Relaxed structures: F-43m ZnSe(111)A on R-3m RbHoO2(10-14)

8 cells of ZnSe(111)A on 4 of RbHoO2(10-14), with [10-1] along [20-2-1]; the film is strained by −0.3% and −4.8% in the plane and +1.7% along its normal. The learned potential PET-MAD placed the film on the substrate, for up to three pairs of terminations. DFT then relaxed up to 6 Å on each side of the interface, with the rest of the substrate held and the rest of the film rigid, and the same atoms of each slab alone.

The interface (32 Ho, 64 O, 32 Rb, 56 Se and 56 Zn atoms), relaxed in r2SCAN+rVV10:
240
Lattice="0 7.5995 0 -13.7821 0 0 0 0 56" pbc="T T F"
Rb -12.051 4.194 6.837
Rb -8.606 4.194 6.837
Rb -5.16 4.194 6.837
Rb -1.715 4.194 6.837
O -10.34 6.556 7.133
O -6.895 6.556 7.133
O -3.449 6.556 7.133
O -0.004 6.556 7.133
Ho -12.062 0.349 7.398
Ho -8.616 0.349 7.398
Ho -5.17 0.349 7.398
Ho -1.725 0.349 7.398
O -10.339 1.918 7.505
O -6.893 1.918 7.505
O -3.448 1.918 7.505
O -0.002 1.918 7.505
O -12.061 0.527 9.577
O -8.615 0.527 9.577
O -5.17 0.527 9.577
O -1.724 0.527 9.577
Ho -10.338 2.07 9.784
Ho -6.892 2.07 9.784
Ho -3.447 2.07 9.784
Ho -0.001 2.07 9.784
Rb -13.779 5.758 9.786
Rb -10.334 5.758 9.786
Rb -6.888 5.758 9.786
Rb -3.443 5.758 9.786
O -12.061 3.526 10.069
O -8.615 3.526 10.069
O -5.17 3.526 10.069
O -1.724 3.526 10.069
O -10.337 2.098 12.126
O -6.891 2.098 12.126
O -3.446 2.098 12.126
O 0 2.098 12.126
Ho -12.059 3.588 12.378
Ho -8.614 3.588 12.378
Ho -5.168 3.588 12.378
Ho -1.723 3.588 12.378
Rb -12.059 7.388 12.378
Rb -8.614 7.388 12.378
Rb -5.168 7.388 12.378
Rb -1.723 7.388 12.378
O -10.337 5.078 12.63
O -6.891 5.078 12.63
O -3.446 5.078 12.63
O 0 5.078 12.63
O -12.059 3.661 14.668
O -8.614 3.661 14.668
O -5.168 3.661 14.668
O -1.723 3.661 14.668
Rb -10.337 1.351 14.92
Rb -6.891 1.351 14.92
Rb -3.446 1.351 14.92
Rb 0 1.351 14.92
Ho -10.337 5.151 14.92
Ho -6.891 5.151 14.92
Ho -3.446 5.151 14.92
Ho 0 5.151 14.92
O -12.059 6.641 15.172
O -8.614 6.641 15.172
O -5.168 6.641 15.172
O -1.723 6.641 15.172
O -10.337 5.223 17.211
O -6.891 5.223 17.211
O -3.446 5.223 17.211
O 0 5.223 17.211
Rb -12.059 2.913 17.463
Rb -8.614 2.913 17.463
Rb -5.168 2.913 17.463
Rb -1.723 2.913 17.463
Ho -12.059 6.713 17.463
Ho -8.614 6.713 17.463
Ho -5.168 6.713 17.463
Ho -1.723 6.713 17.463
O -10.337 0.603 17.715
O -6.891 0.603 17.715
O -3.446 0.603 17.715
O 0 0.603 17.715
O -12.059 6.785 19.753
O -8.614 6.785 19.753
O -5.168 6.785 19.753
O -1.723 6.785 19.753
Ho -10.337 0.675 20.005
Ho -6.891 0.675 20.005
Ho -3.446 0.675 20.005
Ho 0 0.675 20.005
Rb -10.337 4.475 20.005
Rb -6.891 4.475 20.005
Rb -3.446 4.475 20.005
Rb 0 4.475 20.005
O -12.059 2.165 20.257
O -8.614 2.165 20.257
O -5.168 2.165 20.257
O -1.723 2.165 20.257
O -6.876 0.749 22.286
O -10.345 0.758 22.282
O -3.434 0.751 22.284
O -0.01 0.761 22.296
Ho -8.627 2.214 22.546
Ho -5.172 2.217 22.532
Ho -1.71 2.197 22.545
Rb -12.063 6.054 22.491
Ho -12.055 2.238 22.553
Rb -5.208 6.063 22.608
Rb -1.685 6.058 22.629
Rb -8.613 6.093 22.656
O -10.309 3.731 22.789
O -6.889 3.735 22.831
O -3.39 3.729 22.852
O -0.06 3.69 22.888
O -5.134 2.319 24.721
O -8.638 2.316 24.788
O -12.03 2.35 24.764
Ho -6.901 3.696 25.03
Ho -10.368 3.831 25.027
Ho -3.441 3.769 25.044
O -12.031 5.235 24.987
Rb -10.414 0.06 25.148
O -1.75 2.267 25.117
Ho -13.667 3.859 25.104
Rb -3.634 7.589 25.087
Rb -13.729 0.062 25.271
O -8.549 5.25 25.411
O -1.711 5.285 25.359
Rb -6.899 0.141 25.467
O -5.179 5.088 25.465
Zn -1.828 1.981 27.22
Zn -1.737 5.794 27.314
Zn -5.266 4.701 27.443
Zn -8.589 5.553 27.378
Se -6.353 2.409 27.924
Zn -8.694 2.256 27.982
Se -13.356 2.387 28.011
Se -3.045 0.114 28.062
Se -3.061 3.936 28.148
Se -10.239 4.006 28.112
Se -13.228 5.792 28.125
Zn -12.249 0.327 28.233
Se -9.845 0.157 28.259
Se -6.572 6.409 28.327
Zn -6.495 2.283 30.401
Zn -3.053 0.243 30.473
Zn -13.499 2.245 30.481
Zn -13.483 5.991 30.516
Zn -3.136 4.043 30.628
Zn -10.029 4.081 30.562
Zn -9.945 0.261 30.724
Zn -6.594 6.016 30.669
Se -0.832 0.316 31.428
Se -4.3 2.116 31.416
Se -11.236 2.177 31.428
Se -7.767 4.082 31.435
Se -0.871 4.108 31.449
Se -4.291 5.984 31.441
Se -7.687 0.405 31.476
Se -11.216 5.97 31.461
Zn -7.774 0.295 33.877
Zn -0.883 0.295 33.877
Zn -11.22 2.195 33.877
Zn -4.329 2.195 33.877
Zn -7.774 4.095 33.877
Zn -0.883 4.095 33.877
Zn -11.22 5.995 33.877
Zn -4.329 5.995 33.877
Se -12.406 0.296 34.753
Se -5.515 0.296 34.753
Se -8.961 2.196 34.753
Se -2.07 2.196 34.753
Se -12.406 4.096 34.753
Se -5.515 4.096 34.753
Se -8.961 5.995 34.753
Se -2.07 5.995 34.753
Zn -12.368 0.295 37.191
Zn -5.477 0.295 37.191
Zn -8.923 2.195 37.191
Zn -2.032 2.195 37.191
Zn -12.368 4.095 37.191
Zn -5.477 4.095 37.191
Zn -8.923 5.995 37.191
Zn -2.032 5.995 37.191
Se -10.109 0.296 38.066
Se -3.218 0.296 38.066
Se -13.555 2.196 38.066
Se -6.664 2.196 38.066
Se -10.109 4.096 38.066
Se -3.218 4.096 38.066
Se -13.555 5.995 38.066
Se -6.664 5.995 38.066
Zn -10.071 0.295 40.504
Zn -3.18 0.295 40.504
Zn -13.517 2.195 40.504
Zn -6.626 2.195 40.504
Zn -10.071 4.095 40.504
Zn -3.18 4.095 40.504
Zn -13.517 5.995 40.504
Zn -6.626 5.995 40.504
Se -7.812 0.296 41.379
Se -0.921 0.296 41.379
Se -11.258 2.196 41.379
Se -4.367 2.196 41.379
Se -7.812 4.096 41.379
Se -0.921 4.096 41.379
Se -11.258 5.995 41.379
Se -4.367 5.995 41.379
Zn -7.774 0.295 43.817
Zn -0.883 0.295 43.817
Zn -11.22 2.195 43.817
Zn -4.329 2.195 43.817
Zn -7.774 4.095 43.817
Zn -0.883 4.095 43.817
Zn -11.22 5.995 43.817
Zn -4.329 5.995 43.817
Se -5.527 0.295 44.443
Se -12.418 4.095 44.443
Se -12.409 0.297 44.754
Se -8.969 2.196 44.759
Se -2.078 2.196 44.76
Se -5.518 4.097 44.754
Se -8.969 5.996 44.76
Se -2.078 5.996 44.759
Zn -5.6 0.307 46.728
Zn -12.491 4.106 46.728
Zn -12.272 0.304 47.252
Zn -9.071 2.076 47.258
Zn -2.185 2.323 47.258
Zn -5.381 4.104 47.252
Zn -2.18 5.876 47.258
Zn -9.076 6.123 47.258
Se -3.393 0.298 48.014
Se -13.593 2.237 48.042
Se -6.699 2.166 48.042
Se -10.284 4.098 48.014
Se -13.59 5.966 48.042
Se -6.702 6.037 48.042
Se -10.172 0.303 48.362
Se -3.281 4.102 48.362
Zn -5.564 0.3 49.12
Zn -12.456 4.1 49.12

The strained slab of F-43m ZnSe(111)A alone (56 Se and 56 Zn atoms), relaxed in r2SCAN+rVV10:
112
Lattice="0 7.5995 0 -13.7821 0 0 0 0 34.56" pbc="T T F"
Zn -12.383 0.3 6.728
Zn -1.796 2.05 6.732
Zn -8.687 2.349 6.733
Zn -5.492 4.1 6.728
Zn -8.686 5.849 6.732
Zn -1.796 6.149 6.733
Se -9.96 0.299 6.842
Se -3.309 0.3 6.783
Se -6.399 1.964 6.795
Se -13.29 2.435 6.796
Se -10.2 4.099 6.783
Se -3.069 4.1 6.842
Se -13.29 5.764 6.795
Se -6.399 6.235 6.796
Zn -3.117 0.3 9.23
Zn -13.425 2.214 9.237
Zn -6.534 2.186 9.237
Zn -10.008 4.1 9.23
Zn -13.425 5.986 9.237
Zn -6.534 6.014 9.237
Zn -9.986 0.3 9.322
Zn -3.095 4.1 9.323
Se -0.844 0.3 10.132
Se -7.735 4.1 10.132
Se -7.726 0.3 10.17
Se -11.182 2.207 10.168
Se -4.291 2.193 10.168
Se -0.835 4.1 10.17
Se -11.182 5.993 10.168
Se -4.291 6.007 10.168
Zn -7.754 0.3 12.594
Zn -0.863 0.3 12.594
Zn -11.2 2.2 12.594
Zn -4.309 2.2 12.594
Zn -7.754 4.1 12.594
Zn -0.863 4.1 12.594
Zn -11.2 6 12.594
Zn -4.309 6 12.594
Se -12.386 0.301 13.469
Se -5.495 0.301 13.469
Se -8.941 2.201 13.469
Se -2.05 2.201 13.469
Se -12.386 4.101 13.469
Se -5.495 4.101 13.469
Se -8.941 6 13.469
Se -2.05 6 13.469
Zn -12.348 0.3 15.907
Zn -5.457 0.3 15.907
Zn -8.903 2.2 15.907
Zn -2.012 2.2 15.907
Zn -12.348 4.1 15.907
Zn -5.457 4.1 15.907
Zn -8.903 6 15.907
Zn -2.012 6 15.907
Se -10.089 0.301 16.782
Se -3.198 0.301 16.782
Se -13.535 2.201 16.782
Se -6.644 2.201 16.782
Se -10.089 4.101 16.782
Se -3.198 4.101 16.782
Se -13.535 6 16.782
Se -6.644 6 16.782
Zn -10.051 0.3 19.22
Zn -3.16 0.3 19.22
Zn -13.497 2.2 19.22
Zn -6.606 2.2 19.22
Zn -10.051 4.1 19.22
Zn -3.16 4.1 19.22
Zn -13.497 6 19.22
Zn -6.606 6 19.22
Se -7.792 0.301 20.095
Se -0.901 0.301 20.095
Se -11.238 2.201 20.095
Se -4.347 2.201 20.095
Se -7.792 4.101 20.095
Se -0.901 4.101 20.095
Se -11.238 6 20.095
Se -4.347 6 20.095
Zn -7.754 0.3 22.533
Zn -0.863 0.3 22.533
Zn -11.2 2.2 22.533
Zn -4.309 2.2 22.533
Zn -7.754 4.1 22.533
Zn -0.863 4.1 22.533
Zn -11.2 6 22.533
Zn -4.309 6 22.533
Se -5.507 0.3 23.159
Se -12.398 4.1 23.159
Se -12.389 0.302 23.47
Se -8.949 2.201 23.475
Se -2.058 2.201 23.477
Se -5.498 4.101 23.47
Se -8.949 6.001 23.477
Se -2.058 6 23.475
Zn -5.58 0.311 25.445
Zn -12.471 4.111 25.445
Zn -12.252 0.309 25.968
Zn -9.051 2.081 25.974
Zn -2.165 2.328 25.975
Zn -5.361 4.109 25.968
Zn -2.16 5.881 25.974
Zn -9.056 6.128 25.975
Se -3.373 0.303 26.731
Se -10.264 4.103 26.731
Se -13.573 2.242 26.758
Se -6.679 2.171 26.759
Se -13.57 5.97 26.759
Se -6.682 6.042 26.758
Se -10.152 0.307 27.078
Se -3.261 4.107 27.078
Zn -5.544 0.305 27.837
Zn -12.435 4.104 27.837

The interface (32 Ho, 64 O, 32 Rb, 56 Se and 56 Zn atoms), relaxed in r2SCAN+rVV10:
240
Lattice="0 7.5995 0 -13.7821 0 0 0 0 57.6" pbc="T T F"
Rb -12.051 4.194 6.846
Rb -8.606 4.194 6.846
Rb -5.16 4.194 6.846
Rb -1.715 4.194 6.846
O -10.34 6.556 7.141
O -6.895 6.556 7.141
O -3.449 6.556 7.141
O -0.004 6.556 7.141
Ho -12.062 0.349 7.406
Ho -8.616 0.349 7.406
Ho -5.17 0.349 7.406
Ho -1.725 0.349 7.406
O -10.339 1.918 7.513
O -6.893 1.918 7.513
O -3.448 1.918 7.513
O -0.002 1.918 7.513
O -12.061 0.527 9.586
O -8.615 0.527 9.586
O -5.17 0.527 9.586
O -1.724 0.527 9.586
Ho -10.338 2.07 9.793
Ho -6.892 2.07 9.793
Ho -3.447 2.07 9.793
Ho -0.001 2.07 9.793
Rb -13.779 5.758 9.795
Rb -10.334 5.758 9.795
Rb -6.888 5.758 9.795
Rb -3.443 5.758 9.795
O -12.061 3.526 10.078
O -8.615 3.526 10.078
O -5.17 3.526 10.078
O -1.724 3.526 10.078
O -10.337 2.098 12.135
O -6.891 2.098 12.135
O -3.446 2.098 12.135
O 0 2.098 12.135
Ho -12.059 3.588 12.387
Ho -8.614 3.588 12.387
Ho -5.168 3.588 12.387
Ho -1.723 3.588 12.387
Rb -12.059 7.388 12.387
Rb -8.614 7.388 12.387
Rb -5.168 7.388 12.387
Rb -1.723 7.388 12.387
O -10.337 5.078 12.639
O -6.891 5.078 12.639
O -3.446 5.078 12.639
O 0 5.078 12.639
O -12.059 3.661 14.677
O -8.614 3.661 14.677
O -5.168 3.661 14.677
O -1.723 3.661 14.677
Rb -10.337 1.351 14.929
Rb -6.891 1.351 14.929
Rb -3.446 1.351 14.929
Rb 0 1.351 14.929
Ho -10.337 5.151 14.929
Ho -6.891 5.151 14.929
Ho -3.446 5.151 14.929
Ho 0 5.151 14.929
O -12.059 6.641 15.181
O -8.614 6.641 15.181
O -5.168 6.641 15.181
O -1.723 6.641 15.181
O -10.337 5.223 17.219
O -6.891 5.223 17.219
O -3.446 5.223 17.219
O 0 5.223 17.219
Rb -12.059 2.913 17.471
Rb -8.614 2.913 17.471
Rb -5.168 2.913 17.471
Rb -1.723 2.913 17.471
Ho -12.059 6.713 17.471
Ho -8.614 6.713 17.471
Ho -5.168 6.713 17.471
Ho -1.723 6.713 17.471
O -10.337 0.603 17.723
O -6.891 0.603 17.723
O -3.446 0.603 17.723
O 0 0.603 17.723
O -12.059 6.785 19.762
O -8.614 6.785 19.762
O -5.168 6.785 19.762
O -1.723 6.785 19.762
Ho -10.337 0.675 20.014
Ho -6.891 0.675 20.014
Ho -3.446 0.675 20.014
Ho 0 0.675 20.014
Rb -10.337 4.475 20.014
Rb -6.891 4.475 20.014
Rb -3.446 4.475 20.014
Rb 0 4.475 20.014
O -12.059 2.165 20.265
O -8.614 2.165 20.265
O -5.168 2.165 20.265
O -1.723 2.165 20.265
O -13.78 0.75 22.311
O -10.335 0.751 22.311
O -6.889 0.75 22.311
O -3.444 0.751 22.312
Ho -12.054 2.199 22.57
Ho -8.615 2.2 22.568
Ho -5.163 2.199 22.569
Ho -1.724 2.2 22.568
Rb -12.05 6.1 22.588
Rb -8.618 6.101 22.584
Rb -5.159 6.1 22.587
Rb -1.727 6.101 22.584
O -13.777 3.741 22.794
O -10.336 3.724 22.811
O -6.886 3.741 22.794
O -3.445 3.724 22.811
O -12.074 2.335 24.83
O -8.589 2.334 24.819
O -5.183 2.335 24.83
O -1.698 2.334 24.819
Ho -13.78 3.877 24.94
Ho -6.889 3.877 24.94
Ho -10.333 3.869 24.984
Ho -3.442 3.869 24.983
O -8.612 5.261 25.247
O -1.721 5.261 25.247
O -12.054 5.259 25.26
O -5.163 5.259 25.26
Rb -13.775 0.076 25.433
Rb -6.884 0.076 25.432
Rb -10.33 0.083 25.468
Rb -3.439 0.083 25.467
Se -10.128 2.871 27.996
Se -3.237 2.871 27.996
Zn -11.216 4.495 29.544
Zn -4.324 4.495 29.544
Zn -11.216 1.323 29.628
Zn -4.325 1.322 29.628
Zn -8.25 2.917 29.653
Zn -1.359 2.917 29.653
Se -12.263 6.71 30.309
Zn -7.701 6.704 30.344
Se -5.373 6.71 30.308
Zn -0.809 6.705 30.343
Se -12.778 2.927 30.58
Se -5.886 2.928 30.58
Se -9.064 0.959 30.789
Se -2.172 0.959 30.789
Se -9.086 4.87 30.77
Se -2.195 4.871 30.77
Zn -5.591 6.718 32.95
Zn -12.543 2.921 33.02
Zn -5.652 2.921 33.019
Zn -12.482 6.718 32.95
Zn -9.058 1.022 33.174
Zn -2.167 1.022 33.174
Zn -9.059 4.817 33.161
Zn -2.168 4.817 33.161
Se -13.701 1.02 33.957
Se -6.81 1.02 33.957
Se -10.255 2.92 33.957
Se -3.365 2.92 33.957
Se -13.701 4.82 33.957
Se -6.81 4.82 33.957
Se -10.255 6.72 33.957
Se -3.365 6.72 33.957
Zn -13.663 1.02 36.395
Zn -6.772 1.02 36.395
Zn -10.217 2.919 36.395
Zn -3.326 2.919 36.395
Zn -13.663 4.819 36.395
Zn -6.772 4.819 36.395
Zn -10.217 6.719 36.395
Zn -3.326 6.719 36.395
Se -11.404 1.02 37.27
Se -4.513 1.02 37.27
Se -7.958 2.92 37.27
Se -1.067 2.92 37.27
Se -11.404 4.82 37.27
Se -4.513 4.82 37.27
Se -7.958 6.72 37.27
Se -1.067 6.72 37.27
Zn -11.366 1.02 39.708
Zn -4.475 1.02 39.708
Zn -7.921 2.919 39.708
Zn -1.03 2.919 39.708
Zn -11.366 4.819 39.708
Zn -4.475 4.819 39.708
Zn -7.921 6.719 39.708
Zn -1.03 6.719 39.708
Se -9.107 1.02 40.583
Se -2.216 1.02 40.583
Se -12.553 2.92 40.583
Se -5.662 2.92 40.583
Se -9.107 4.82 40.583
Se -2.216 4.82 40.583
Se -12.553 6.72 40.583
Se -5.662 6.72 40.583
Zn -9.069 1.02 43.021
Zn -2.178 1.02 43.021
Zn -12.514 2.919 43.021
Zn -5.623 2.919 43.021
Zn -9.069 4.819 43.021
Zn -2.178 4.819 43.021
Zn -12.514 6.719 43.021
Zn -5.623 6.719 43.021
Se -13.701 1.02 43.896
Se -6.81 1.02 43.896
Se -10.255 2.92 43.896
Se -3.365 2.92 43.896
Se -13.701 4.82 43.896
Se -6.81 4.82 43.896
Se -10.255 6.72 43.896
Se -3.365 6.72 43.896
Zn -13.729 1.043 46.331
Zn -6.837 1.009 46.331
Zn -10.277 2.925 46.33
Zn -3.363 2.925 46.327
Zn -13.728 4.809 46.331
Zn -6.838 4.842 46.331
Zn -10.254 6.725 46.327
Zn -3.386 6.724 46.33
Se -11.474 1.008 47.215
Se -4.582 1.043 47.215
Se -8.005 2.925 47.215
Se -1.13 2.926 47.191
Se -11.473 4.843 47.215
Se -4.583 4.808 47.215
Se -8.021 6.726 47.191
Se -1.114 6.725 47.215
Zn -4.37 0.661 49.598
Zn -11.262 1.392 49.597
Zn -8.526 2.93 49.572
Zn -1.148 2.932 49.629
Zn -11.261 4.461 49.598
Zn -4.371 5.192 49.597
Zn -8.039 6.732 49.629
Zn -1.635 6.73 49.572
Se -12.712 2.927 50.646
Se -5.821 6.727 50.646
Se -9.209 0.979 50.672
Se -2.316 1.083 50.67
Se -2.317 4.779 50.672
Se -9.207 4.883 50.67

The strained slab of F-43m ZnSe(111)A alone (56 Se and 56 Zn atoms), relaxed in r2SCAN+rVV10:
112
Lattice="0 7.5995 0 -13.7821 0 0 0 0 35.84" pbc="T T F"
Se -10.155 2.929 6.577
Se -3.264 2.929 6.576
Zn -11.21 1.358 8.196
Zn -4.319 1.359 8.196
Zn -11.212 4.495 8.202
Zn -4.32 4.494 8.202
Zn -8.292 2.929 8.255
Zn -1.401 2.929 8.255
Se -12.26 6.726 8.932
Zn -7.692 6.729 8.948
Se -5.368 6.726 8.931
Zn -0.801 6.73 8.948
Se -12.801 2.925 9.171
Se -5.91 2.925 9.171
Se -9.082 0.963 9.385
Se -2.191 0.963 9.385
Se -9.08 4.894 9.383
Se -2.189 4.894 9.383
Zn -12.552 2.926 11.607
Zn -5.662 2.926 11.607
Zn -12.492 6.725 11.553
Zn -5.601 6.725 11.553
Zn -9.069 1.027 11.771
Zn -2.178 1.027 11.771
Zn -9.068 4.824 11.77
Zn -2.177 4.824 11.77
Se -13.711 1.026 12.549
Se -6.82 1.026 12.549
Se -10.266 2.925 12.549
Se -3.375 2.925 12.549
Se -13.711 4.825 12.549
Se -6.82 4.825 12.549
Se -10.266 6.725 12.549
Se -3.375 6.725 12.549
Zn -13.673 1.025 14.986
Zn -6.782 1.025 14.986
Zn -10.228 2.925 14.986
Zn -3.337 2.925 14.986
Zn -13.673 4.825 14.986
Zn -6.782 4.825 14.986
Zn -10.228 6.725 14.986
Zn -3.337 6.725 14.986
Se -11.414 1.026 15.862
Se -4.523 1.026 15.862
Se -7.969 2.925 15.862
Se -1.078 2.925 15.862
Se -11.414 4.825 15.862
Se -4.523 4.825 15.862
Se -7.969 6.725 15.862
Se -1.078 6.725 15.862
Zn -11.376 1.025 18.3
Zn -4.485 1.025 18.3
Zn -7.931 2.925 18.3
Zn -1.04 2.925 18.3
Zn -11.376 4.825 18.3
Zn -4.485 4.825 18.3
Zn -7.931 6.725 18.3
Zn -1.04 6.725 18.3
Se -9.117 1.026 19.175
Se -2.226 1.026 19.175
Se -12.563 2.925 19.175
Se -5.672 2.925 19.175
Se -9.117 4.825 19.175
Se -2.226 4.825 19.175
Se -12.563 6.725 19.175
Se -5.672 6.725 19.175
Zn -9.079 1.025 21.613
Zn -2.188 1.025 21.613
Zn -12.525 2.925 21.613
Zn -5.634 2.925 21.613
Zn -9.079 4.825 21.613
Zn -2.188 4.825 21.613
Zn -12.525 6.725 21.613
Zn -5.634 6.725 21.613
Se -13.711 1.026 22.488
Se -6.82 1.026 22.488
Se -10.266 2.925 22.488
Se -3.375 2.925 22.488
Se -13.711 4.825 22.488
Se -6.82 4.825 22.488
Se -10.266 6.725 22.488
Se -3.375 6.725 22.488
Zn -13.739 1.048 24.922
Zn -6.847 1.014 24.923
Zn -10.287 2.93 24.922
Zn -3.373 2.931 24.919
Zn -13.738 4.814 24.923
Zn -6.848 4.848 24.922
Zn -10.264 6.731 24.919
Zn -3.396 6.73 24.922
Se -11.484 1.014 25.807
Se -4.592 1.049 25.807
Se -8.016 2.931 25.807
Se -1.141 2.932 25.782
Se -11.483 4.848 25.807
Se -4.593 4.813 25.807
Se -8.032 6.732 25.782
Se -1.125 6.731 25.807
Zn -4.38 0.667 28.19
Zn -11.273 1.398 28.188
Zn -8.537 2.936 28.164
Zn -1.158 2.938 28.221
Zn -11.271 4.467 28.19
Zn -4.381 5.197 28.188
Zn -8.049 6.738 28.221
Zn -1.645 6.735 28.164
Se -12.723 2.933 29.238
Se -5.832 6.732 29.238
Se -9.219 0.985 29.264
Se -2.326 1.089 29.261
Se -2.328 4.785 29.264
Se -9.217 4.889 29.261
